Relaxed point defects in MgB7 (Imma)

Each is one defect in a periodic cell, named by the atoms that it adds and removes. Nearby atoms may have rearranged, and its site needn't be the most stable one. Unless it was free, the lattice is the bulk crystal's, which may come from another functional.

Co in place of one B atom (B111CoMg16, charge -2), loosely relaxed in r2SCAN:
128
Lattice="-5.9572 0 -8.1004 -5.9572 0 8.1004 0 10.4365 0" pbc="T T T"
B -5.959 6.949 -7.893
B -5.962 8.693 -7.885
B -6.887 5.876 -6.78
B -5.03 5.879 -6.779
B -6.887 9.772 -6.775
B -5.031 9.771 -6.762
B -5.957 0.859 -6.67
B -5.958 4.351 -6.682
Mg -5.932 7.898 -5.112
B -5.945 1.484 -4.973
B -5.956 3.739 -4.994
B -7.473 0.819 -4.397
B -4.388 0.854 -4.405
B -7.465 4.397 -4.412
B -4.438 4.399 -4.413
B -2.938 3.486 -3.874
B -8.948 1.727 -3.843
B -8.94 3.474 -3.839
B -7.465 6.03 -3.691
B -4.44 6.029 -3.685
B -7.478 9.642 -3.675
B -4.406 9.706 -3.619
B -5.949 6.665 -3.107
B -5.955 9.068 -3.057
Mg -5.893 2.692 -2.929
B -3.643 0.763 -2.779
B -9.895 0.643 -2.738
B -8.075 0.65 -2.706
B -9.865 4.548 -2.724
B -8.009 4.549 -2.722
B -3.9 4.551 -2.726
B -2.043 4.552 -2.73
B -8.933 6.074 -2.62
B -2.977 6.076 -2.619
B -8.96 9.557 -2.627
B -2.908 9.589 -2.633
Mg -7.444 7.838 -2.036
Mg -1.483 7.819 -2.017
Mg -4.472 7.863 -2.019
Co -5.089 0.737 -1.632
B -5.958 6.094 -1.408
B -7.022 0.675 -1.292
B -6.888 4.571 -1.306
B -5.039 4.576 -1.311
B -6.029 9.531 -1.343
Mg -8.779 2.511 -1.081
Mg -3.379 2.509 -1.089
B -8.939 6.704 -0.932
B -2.976 6.689 -0.94
B -8.961 8.926 -0.928
B -2.963 8.96 -0.942
B -10.445 6.03 -0.36
B -7.432 6.04 -0.357
B -4.495 6.041 -0.358
B -1.471 6.026 -0.365
B -4.495 9.582 -0.351
B -1.467 9.617 -0.358
B -10.451 9.601 -0.349
B -7.477 9.597 -0.335
B -6.03 1.753 -0.228
B -5.995 3.497 -0.168
B -5.971 6.954 0.23
B -5.964 8.671 0.238
B -4.497 0.788 0.298
B -10.446 0.806 0.369
B -7.472 0.794 0.375
B -1.47 0.813 0.351
B -10.447 4.396 0.358
B -7.435 4.422 0.378
B -4.499 4.408 0.368
B -1.47 4.393 0.353
B -2.978 1.446 0.936
B -8.939 3.738 0.936
B -2.98 3.74 0.927
B -8.951 1.459 0.956
Mg -8.833 7.872 1.1
Mg -3.106 7.885 1.067
B -6.89 5.896 1.332
B -5.033 5.884 1.334
B -5.027 9.747 1.32
B -6.899 9.752 1.319
B -5.961 0.864 1.382
B -5.966 4.371 1.438
Mg -10.42 2.606 2.03
Mg -7.427 2.596 1.994
Mg -4.486 2.587 1.97
Mg -1.489 2.596 2.012
B -8.906 0.849 2.602
B -2.983 0.857 2.628
B -2.981 4.346 2.622
B -8.927 4.364 2.619
B -9.865 5.885 2.726
B -8.012 5.9 2.731
B -3.903 5.878 2.732
B -2.048 5.875 2.724
B -7.988 9.755 2.728
B -3.915 9.769 2.732
B -2.05 9.776 2.736
B -9.866 9.786 2.755
Mg -5.985 7.889 2.929
B -5.934 1.463 3.08
B -5.951 3.73 3.116
B -7.403 0.791 3.635
B -4.452 0.81 3.68
B -7.456 4.419 3.681
B -4.446 4.394 3.69
B -2.975 6.948 3.845
B -2.974 8.694 3.849
B -8.938 6.96 3.854
B -8.926 8.708 3.863
B -8.821 1.746 4.163
B -7.464 6.039 4.412
B -4.446 6.026 4.412
B -7.425 9.59 4.385
B -4.45 9.601 4.408
B -5.952 6.702 4.976
B -5.942 8.928 4.985
Mg -6.052 2.561 5.153
B -7.885 0.653 5.312
Mg -4.473 7.81 6.081
B -5.956 6.074 6.677
B -5.951 9.559 6.685
B -5.021 0.646 6.789
B -6.852 0.654 6.769
B -6.881 4.548 6.771
B -5.027 4.549 6.775
B -5.951 1.726 7.895
B -5.955 3.474 7.891

Co in place of one B atom (B111CoMg16, charge -1, atomic moments summing to 0.7 μB), loosely relaxed in r2SCAN:
128
Lattice="-5.9572 0 -8.1004 -5.9572 0 8.1004 0 10.4365 0" pbc="T T T"
B -5.957 6.922 -7.956
B -5.957 8.638 -7.954
B -6.878 5.881 -6.795
B -5.035 5.881 -6.795
B -5.001 9.603 -6.801
B -5.957 4.363 -6.674
Co -5.957 0.775 -6.233
Mg -5.957 7.845 -5.157
B -5.957 3.729 -4.926
B -5.957 1.818 -4.631
B -7.447 0.827 -4.444
B -4.467 0.827 -4.444
B -7.46 4.429 -4.415
B -4.453 4.429 -4.416
B -8.93 1.736 -3.875
B -2.983 1.736 -3.876
B -8.929 3.484 -3.861
B -2.985 3.484 -3.861
B -7.469 6.047 -3.695
B -4.445 6.047 -3.695
B -7.469 9.626 -3.692
B -4.445 9.626 -3.692
B -5.957 6.707 -3.121
B -5.957 8.961 -3.119
B -9.855 0.658 -2.736
B -7.997 0.654 -2.74
B -3.917 0.654 -2.741
B -2.059 0.658 -2.737
Mg -5.957 2.797 -2.676
B -9.861 4.546 -2.74
B -2.053 4.546 -2.74
B -8.009 4.561 -2.734
B -3.905 4.561 -2.734
B -8.937 6.08 -2.626
B -2.976 6.08 -2.626
B -8.941 9.569 -2.64
B -2.972 9.569 -2.64
Mg -7.448 7.832 -2.035
Mg -4.465 7.832 -2.036
B -5.957 6.096 -1.424
B -5.957 9.575 -1.434
B -6.888 0.657 -1.332
B -5.025 0.657 -1.332
B -6.893 4.582 -1.313
B -5.02 4.582 -1.313
Mg -9.085 2.547 -1.08
Mg -2.828 2.547 -1.081
B -8.931 8.96 -0.959
B -2.983 8.96 -0.96
B -8.935 6.697 -0.943
B -2.979 6.697 -0.943
B -10.444 6.021 -0.382
B -7.428 6.045 -0.361
B -4.486 6.045 -0.361
B -1.469 6.021 -0.382
B -10.438 9.595 -0.365
B -7.427 9.618 -0.37
B -4.486 9.618 -0.37
B -1.476 9.595 -0.365
B -5.957 1.734 -0.215
B -5.957 3.493 -0.202
B -5.957 6.963 0.202
B -5.957 8.702 0.198
B -7.425 0.81 0.349
B -4.488 0.81 0.349
B -10.46 0.788 0.391
B -1.454 0.788 0.391
B -10.448 4.403 0.352
B -7.426 4.411 0.36
B -4.487 4.411 0.36
B -1.465 4.403 0.352
B -8.93 1.446 0.936
B -2.983 1.446 0.937
B -8.932 3.756 0.926
B -2.982 3.756 0.926
Mg -9.062 7.877 1.084
Mg -2.852 7.877 1.084
B -6.884 5.888 1.321
B -5.029 5.888 1.321
B -0.955 9.603 1.3
B -6.884 9.771 1.313
B -5.029 9.771 1.313
B -5.956 0.863 1.415
B -5.957 4.358 1.423
Mg -10.44 2.641 1.984
Mg -7.453 2.604 2.015
Mg -4.46 2.604 2.015
Mg -1.474 2.641 1.984
B -8.929 0.853 2.612
B -2.985 0.853 2.612
B -8.939 4.363 2.617
B -2.975 4.363 2.617
B -9.863 5.892 2.721
B -8.007 5.889 2.721
B -3.907 5.889 2.721
B -2.05 5.892 2.721
B -9.871 9.746 2.718
B -2.043 9.746 2.718
B -7.996 9.769 2.727
B -3.918 9.769 2.728
Mg -5.957 7.836 2.933
B -5.957 1.477 3.101
B -5.957 3.732 3.109
B -7.466 0.811 3.679
B -4.448 0.811 3.679
B -7.467 4.403 3.681
B -4.447 4.403 3.681
B -8.93 6.96 3.843
B -2.984 6.96 3.843
B -8.926 8.702 3.851
B -2.988 8.702 3.852
B -7.466 6.032 4.404
B -4.448 6.032 4.404
B -7.459 9.62 4.407
B -4.455 9.62 4.407
B -5.957 6.688 4.974
B -5.957 8.962 4.979
Mg -5.957 2.568 5.151
Mg -7.441 7.828 6.072
Mg -4.473 7.828 6.072
B -5.957 6.058 6.651
B -5.957 9.566 6.663
B -6.871 0.672 6.793
B -5.043 0.672 6.793
B -6.883 4.538 6.763
B -5.03 4.538 6.763
B -5.957 1.729 7.946
B -5.957 3.47 7.885

Co in place of one B atom (B111CoMg16, charge +1, atomic moments summing to 0.6 μB), loosely relaxed in r2SCAN:
128
Lattice="-5.9572 0 -8.1004 -5.9572 0 8.1004 0 10.4365 0" pbc="T T T"
B -5.957 6.949 -7.903
B -5.957 8.692 -7.896
B -5.957 0.818 -6.814
B -6.894 5.874 -6.788
B -5.02 5.874 -6.788
B -6.902 9.775 -6.794
B -5.012 9.775 -6.794
B -5.957 4.346 -6.701
Mg -7.383 2.535 -5.976
Mg -4.531 2.535 -5.976
Mg -5.957 7.656 -5.189
Co -5.957 0.185 -4.97
B -5.957 3.924 -4.992
B -7.647 0.784 -4.36
B -4.266 0.784 -4.36
B -7.489 4.413 -4.399
B -4.425 4.413 -4.398
B -8.976 1.765 -3.835
B -2.938 1.765 -3.835
B -8.947 3.499 -3.842
B -2.967 3.499 -3.842
B -7.475 6.041 -3.687
B -4.439 6.041 -3.687
B -7.515 9.632 -3.674
B -4.399 9.632 -3.674
Mg -5.957 2.398 -3.13
B -5.957 6.686 -3.118
B -5.957 9.015 -3.148
B -9.895 0.677 -2.717
B -8.066 0.681 -2.687
B -3.848 0.681 -2.687
B -2.019 0.677 -2.717
B -9.867 4.567 -2.728
B -8.013 4.564 -2.718
B -3.901 4.564 -2.718
B -2.047 4.567 -2.728
B -8.939 6.092 -2.622
B -2.975 6.092 -2.622
B -8.965 9.569 -2.611
B -2.949 9.569 -2.611
Mg -7.44 7.837 -2.027
Mg -4.474 7.837 -2.027
B -5.957 6.086 -1.418
B -5.957 9.605 -1.439
B -6.891 0.68 -1.321
B -5.023 0.68 -1.321
B -6.888 4.557 -1.322
B -5.026 4.557 -1.322
Mg -8.909 2.677 -1.09
Mg -3.005 2.677 -1.09
B -8.934 6.7 -0.941
B -2.98 6.7 -0.941
B -8.938 8.957 -0.938
B -2.976 8.957 -0.938
B -10.442 6.032 -0.364
B -7.428 6.037 -0.361
B -4.486 6.037 -0.361
B -1.472 6.032 -0.364
B -10.435 9.617 -0.367
B -7.432 9.637 -0.369
B -4.482 9.637 -0.369
B -1.479 9.617 -0.367
B -5.957 1.752 -0.204
B -5.957 3.491 -0.203
B -5.957 6.964 0.2
B -5.957 8.713 0.187
B -10.421 0.832 0.332
B -1.493 0.832 0.332
B -7.43 0.833 0.36
B -4.484 0.833 0.36
B -10.444 4.392 0.365
B -7.434 4.405 0.368
B -4.48 4.406 0.368
B -1.47 4.392 0.365
B -8.939 1.517 0.939
B -2.975 1.517 0.939
B -8.958 3.712 0.959
B -2.956 3.712 0.959
Mg -8.881 7.813 1.089
Mg -3.033 7.813 1.089
B -6.886 5.891 1.323
B -5.028 5.891 1.323
B -6.876 9.783 1.308
B -5.038 9.783 1.308
B -5.957 0.874 1.421
B -5.957 4.366 1.424
Mg -7.43 2.628 2.016
Mg -4.484 2.628 2.016
B -8.885 0.885 2.617
B -3.029 0.885 2.617
B -8.94 4.353 2.621
B -2.974 4.353 2.621
B -9.855 5.886 2.724
B -8.006 5.887 2.727
B -3.908 5.887 2.727
B -2.059 5.886 2.724
B -9.82 9.785 2.721
B -7.98 9.772 2.721
B -3.934 9.772 2.72
B -2.093 9.785 2.721
Mg -5.957 7.814 2.96
B -5.957 1.487 3.109
B -5.957 3.757 3.118
B -7.44 0.827 3.682
B -4.474 0.827 3.682
B -7.463 4.413 3.688
B -4.451 4.413 3.688
B -8.926 6.96 3.845
B -2.988 6.96 3.845
B -8.92 8.698 3.846
B -2.993 8.698 3.845
B -7.462 6.04 4.411
B -4.451 6.04 4.411
B -7.459 9.628 4.41
B -4.455 9.628 4.41
B -5.957 6.698 4.986
B -5.957 8.966 4.99
Mg -5.957 2.627 5.145
Mg -7.436 7.821 6.086
Mg -4.478 7.821 6.086
B -5.957 6.078 6.675
B -5.957 9.576 6.685
B -6.881 0.671 6.772
B -5.033 0.671 6.772
B -6.888 4.556 6.777
B -5.025 4.556 6.777
B -5.957 1.754 7.885
B -5.957 3.485 7.889

Co in place of one B atom (B111CoMg16, charge +3, atomic moments summing to 1 μB), loosely relaxed in r2SCAN:
128
Lattice="-5.9572 0 -8.1004 -5.9572 0 8.1004 0 10.4365 0" pbc="T T T"
B -5.956 6.931 -7.887
B -5.956 8.68 -7.876
B -5.957 0.834 -6.84
B -6.9 5.846 -6.787
B -5.012 5.846 -6.787
B -6.914 9.767 -6.779
B -4.999 9.765 -6.782
B -5.956 4.316 -6.749
Mg -7.422 2.559 -5.999
Mg -4.49 2.56 -5.997
Mg -5.956 7.648 -5.199
Co -5.955 0.243 -4.986
B -5.956 4.069 -5.033
B -7.671 0.794 -4.355
B -4.24 0.793 -4.355
B -7.51 4.397 -4.396
B -4.402 4.397 -4.395
B -8.993 1.763 -3.837
B -2.92 1.763 -3.836
B -8.952 3.489 -3.845
B -2.96 3.489 -3.845
B -7.468 6.029 -3.686
B -4.443 6.029 -3.685
B -7.508 9.628 -3.676
B -4.403 9.627 -3.675
B -5.956 6.674 -3.122
B -5.956 9.007 -3.15
Mg -5.969 2.641 -2.831
B -9.894 0.669 -2.721
B -8.057 0.678 -2.687
B -3.855 0.678 -2.686
B -2.017 0.668 -2.722
B -9.865 4.559 -2.73
B -8.013 4.557 -2.714
B -3.899 4.557 -2.713
B -2.047 4.56 -2.729
B -8.94 6.084 -2.622
B -2.972 6.084 -2.622
B -8.965 9.565 -2.612
B -2.947 9.564 -2.611
Mg -7.437 7.831 -2.022
Mg -4.474 7.83 -2.022
B -5.956 6.086 -1.416
B -5.956 9.599 -1.44
B -6.892 0.673 -1.319
B -5.021 0.673 -1.319
B -6.888 4.559 -1.316
B -5.024 4.559 -1.316
Mg -8.954 2.661 -1.088
Mg -2.981 2.662 -1.087
B -8.934 6.698 -0.939
B -2.978 6.697 -0.938
B -8.937 8.948 -0.933
B -2.973 8.948 -0.932
B -10.439 6.02 -0.371
B -7.429 6.034 -0.362
B -4.484 6.035 -0.361
B -1.473 6.02 -0.371
B -10.439 9.611 -0.373
B -7.43 9.628 -0.371
B -4.481 9.628 -0.37
B -1.474 9.613 -0.37
B -5.957 1.745 -0.205
B -5.957 3.488 -0.199
B -5.956 6.959 0.198
B -5.956 8.705 0.188
B -10.417 0.831 0.33
B -1.498 0.834 0.331
B -10.431 4.38 0.349
B -1.48 4.379 0.349
B -7.429 0.825 0.359
B -4.484 0.825 0.359
B -7.433 4.402 0.367
B -4.481 4.402 0.368
B -8.933 1.511 0.936
B -2.982 1.512 0.936
B -2.964 3.708 0.949
B -8.948 3.707 0.95
Mg -8.815 7.796 1.091
Mg -3.099 7.796 1.092
B -6.886 5.884 1.319
B -5.027 5.885 1.32
B -6.879 9.776 1.308
B -5.033 9.776 1.308
B -5.956 0.867 1.422
B -5.957 4.362 1.425
Mg -7.417 2.624 2.004
Mg -4.495 2.623 2.005
B -8.875 0.888 2.608
B -3.037 0.888 2.61
B -8.925 4.345 2.612
B -2.987 4.345 2.612
B -9.853 5.866 2.718
B -8 5.879 2.727
B -3.912 5.878 2.727
B -2.059 5.865 2.718
B -9.822 9.781 2.715
B -7.981 9.767 2.719
B -3.934 9.768 2.721
B -2.091 9.782 2.715
Mg -5.958 7.788 2.944
B -5.957 1.479 3.107
B -5.956 3.754 3.117
B -7.434 0.82 3.683
B -4.479 0.82 3.683
B -7.459 4.408 3.684
B -4.454 4.407 3.684
B -8.934 6.949 3.837
B -2.978 6.949 3.837
B -8.927 8.689 3.841
B -2.985 8.69 3.84
B -7.463 6.034 4.411
B -4.449 6.034 4.411
B -7.463 9.618 4.407
B -4.45 9.62 4.409
B -5.956 6.694 4.985
B -5.957 8.954 4.986
Mg -5.965 2.624 5.131
Mg -7.436 7.812 6.085
Mg -4.477 7.812 6.084
B -5.956 6.07 6.678
B -5.957 9.567 6.692
B -6.883 0.663 6.768
B -5.031 0.663 6.768
B -6.891 4.547 6.77
B -5.021 4.548 6.77
B -5.957 1.749 7.866
B -5.956 3.473 7.871

Co in place of one B atom (B111CoMg16, charge -4), loosely relaxed in r2SCAN:
128
Lattice="-5.9572 0 -8.1004 -5.9572 0 8.1004 0 10.4365 0" pbc="T T T"
B -5.967 6.955 -7.891
B -5.972 8.698 -7.893
B -6.89 5.882 -6.77
B -5.034 5.885 -6.774
B -6.9 9.774 -6.781
B -5.037 9.768 -6.783
B -5.968 0.853 -6.682
B -5.961 4.356 -6.675
Mg -7.451 2.599 -6.058
Mg -4.462 2.595 -6.061
Mg -5.919 7.893 -5.116
B -5.948 1.441 -4.997
B -5.957 3.75 -4.987
B -4.393 0.805 -4.459
B -7.47 0.811 -4.381
B -7.471 4.398 -4.398
B -4.44 4.393 -4.405
B -2.95 3.47 -3.874
B -8.95 1.73 -3.827
B -8.945 3.477 -3.827
B -7.467 6.028 -3.679
B -4.448 6.024 -3.68
B -7.477 9.631 -3.679
B -4.423 9.662 -3.682
B -5.955 6.67 -3.107
B -5.956 9.045 -3.091
Mg -5.79 2.577 -2.968
B -3.747 0.743 -2.814
B -9.901 0.646 -2.735
B -8.071 0.674 -2.681
B -3.909 4.545 -2.713
B -2.053 4.542 -2.725
B -9.871 4.555 -2.716
B -8.015 4.553 -2.708
B -2.946 9.581 -2.659
B -8.935 6.083 -2.614
B -2.989 6.076 -2.616
B -8.949 9.571 -2.622
Mg -1.504 7.828 -2.03
Mg -7.43 7.855 -2.019
Mg -4.497 7.883 -1.999
Co -5.045 0.84 -1.51
B -5.961 6.094 -1.404
B -6.01 9.589 -1.385
B -6.977 0.697 -1.301
B -6.889 4.57 -1.293
B -5.04 4.573 -1.299
Mg -8.61 2.52 -1.068
Mg -3.352 2.49 -1.058
B -2.974 8.983 -0.96
B -8.944 6.71 -0.927
B -2.984 6.694 -0.936
B -8.962 8.945 -0.931
B -10.451 6.038 -0.356
B -4.502 6.045 -0.35
B -1.479 6.035 -0.356
B -7.433 6.051 -0.35
B -10.461 9.611 -0.363
B -7.457 9.616 -0.352
B -4.5 9.631 -0.368
B -1.477 9.62 -0.367
B -6.029 1.772 -0.124
B -6.003 3.507 -0.129
B -5.973 6.972 0.227
B -5.955 8.693 0.204
B -10.457 0.814 0.358
B -7.463 0.801 0.38
B -4.491 0.807 0.377
B -1.484 0.816 0.354
B -10.451 4.403 0.364
B -7.439 4.444 0.399
B -4.505 4.413 0.381
B -1.476 4.399 0.363
B -8.961 1.456 0.944
B -8.945 3.746 0.942
B -2.981 3.747 0.947
B -2.976 1.449 0.987
Mg -3.198 7.941 1.047
Mg -8.782 7.909 1.096
B -6.896 5.927 1.346
B -5.037 5.9 1.347
B -6.882 9.754 1.315
B -5.011 9.756 1.327
B -5.954 0.85 1.434
B -5.971 4.391 1.456
Mg -7.418 2.585 1.974
Mg -4.494 2.584 1.985
B -8.911 0.838 2.584
B -8.929 4.36 2.625
B -2.984 4.353 2.634
B -2.979 0.871 2.658
B -9.868 5.881 2.731
B -8.019 5.9 2.736
B -3.906 5.887 2.742
B -2.052 5.881 2.736
B -7.989 9.733 2.704
B -9.854 9.751 2.711
B -3.906 9.764 2.735
B -2.057 9.775 2.738
Mg -5.985 7.929 2.916
B -5.947 1.462 3.116
B -5.957 3.733 3.127
B -7.424 0.784 3.641
B -4.456 0.815 3.7
B -7.464 4.407 3.691
B -4.451 4.4 3.698
B -8.935 8.691 3.835
B -8.943 6.951 3.852
B -2.977 6.953 3.854
B -2.974 8.698 3.858
B -8.854 1.718 4.153
B -7.472 6.032 4.415
B -4.449 6.034 4.418
B -7.445 9.59 4.376
B -4.45 9.607 4.408
B -5.961 6.712 4.979
B -5.952 8.93 4.982
Mg -6.054 2.543 5.165
B -7.942 0.639 5.304
Mg -4.473 7.824 6.079
B -5.964 6.083 6.682
B -5.966 9.569 6.674
B -6.882 0.658 6.76
B -5.036 0.655 6.779
B -6.888 4.552 6.779
B -5.035 4.558 6.779
B -5.964 1.731 7.886
B -5.961 3.48 7.893

Co in place of one B atom (B111CoMg16, charge -3, atomic moments summing to 0.8 μB), loosely relaxed in r2SCAN:
128
Lattice="-5.9572 0 -8.1004 -5.9572 0 8.1004 0 10.4365 0" pbc="T T T"
B -5.962 6.949 -7.893
B -5.967 8.693 -7.893
B -6.888 5.876 -6.778
B -5.031 5.879 -6.778
B -6.892 9.771 -6.78
B -5.033 9.767 -6.778
B -5.961 0.854 -6.68
B -5.959 4.351 -6.682
Mg -5.916 7.912 -5.098
B -5.944 1.465 -4.989
B -5.954 3.738 -4.994
B -7.469 0.816 -4.387
B -4.384 0.827 -4.445
B -7.467 4.391 -4.407
B -4.436 4.392 -4.412
B -2.941 3.474 -3.879
B -8.946 1.726 -3.833
B -8.943 3.472 -3.835
B -7.463 6.021 -3.687
B -4.442 6.021 -3.685
B -7.475 9.64 -3.674
B -4.41 9.685 -3.654
B -5.951 6.653 -3.113
B -5.951 9.074 -3.069
Mg -5.853 2.643 -2.946
B -3.694 0.746 -2.812
B -9.894 0.641 -2.735
B -8.07 0.657 -2.692
B -9.866 4.549 -2.721
B -8.011 4.546 -2.717
B -3.903 4.543 -2.722
B -2.046 4.545 -2.731
B -2.925 9.581 -2.655
B -8.931 6.075 -2.619
B -2.982 6.074 -2.621
B -8.952 9.56 -2.623
Mg -7.428 7.845 -2.035
Mg -1.494 7.822 -2.026
Mg -4.488 7.875 -2.016
Co -5.067 0.807 -1.564
B -5.957 6.092 -1.41
B -6.02 9.556 -1.367
B -7 0.685 -1.292
B -6.887 4.568 -1.299
B -5.038 4.574 -1.307
Mg -8.705 2.503 -1.079
Mg -3.386 2.489 -1.07
B -2.972 8.974 -0.958
B -8.938 6.708 -0.933
B -2.98 6.691 -0.942
B -8.958 8.929 -0.929
B -10.445 6.032 -0.36
B -7.43 6.044 -0.357
B -4.497 6.043 -0.357
B -1.474 6.028 -0.363
B -10.455 9.6 -0.36
B -4.498 9.623 -0.363
B -1.473 9.616 -0.366
B -7.463 9.604 -0.345
B -6.021 1.762 -0.159
B -5.998 3.501 -0.145
B -5.97 6.964 0.227
B -5.955 8.684 0.218
B -10.449 0.805 0.36
B -7.464 0.798 0.378
B -4.497 0.806 0.36
B -1.477 0.812 0.351
B -10.447 4.396 0.358
B -7.434 4.432 0.387
B -4.501 4.412 0.373
B -1.473 4.393 0.356
B -8.954 1.456 0.946
B -8.939 3.737 0.936
B -2.981 3.742 0.936
B -2.973 1.448 0.97
Mg -8.801 7.886 1.098
Mg -3.149 7.918 1.051
B -6.889 5.911 1.337
B -5.033 5.892 1.337
B -6.888 9.75 1.316
B -5.012 9.757 1.323
B -5.958 0.853 1.421
B -5.969 4.382 1.447
Mg -10.417 2.598 2.031
Mg -7.417 2.587 1.98
Mg -4.49 2.583 1.98
Mg -1.489 2.595 2.022
B -8.905 0.839 2.585
B -2.976 0.863 2.647
B -2.981 4.347 2.626
B -8.927 4.359 2.619
B -9.864 5.879 2.726
B -8.013 5.897 2.731
B -3.902 5.881 2.735
B -2.048 5.874 2.728
B -7.983 9.742 2.712
B -9.856 9.764 2.727
B -3.907 9.768 2.736
B -2.049 9.776 2.738
Mg -5.986 7.912 2.915
B -5.939 1.462 3.105
B -5.953 3.73 3.122
B -7.413 0.784 3.634
B -4.453 0.81 3.692
B -7.459 4.412 3.682
B -4.447 4.395 3.693
B -2.972 6.948 3.849
B -8.939 6.952 3.849
B -8.925 8.696 3.839
B -2.97 8.694 3.855
B -8.837 1.728 4.148
B -7.466 6.034 4.411
B -4.445 6.028 4.413
B -7.434 9.586 4.377
B -4.446 9.6 4.409
B -5.954 6.705 4.975
B -5.946 8.926 4.981
Mg -6.08 2.548 5.155
B -7.917 0.645 5.305
Mg -4.47 7.814 6.077
B -5.959 6.076 6.678
B -5.958 9.56 6.677
B -5.028 0.645 6.781
B -6.867 0.652 6.761
B -6.883 4.548 6.772
B -5.029 4.55 6.775
B -5.957 1.725 7.887
B -5.958 3.474 7.889
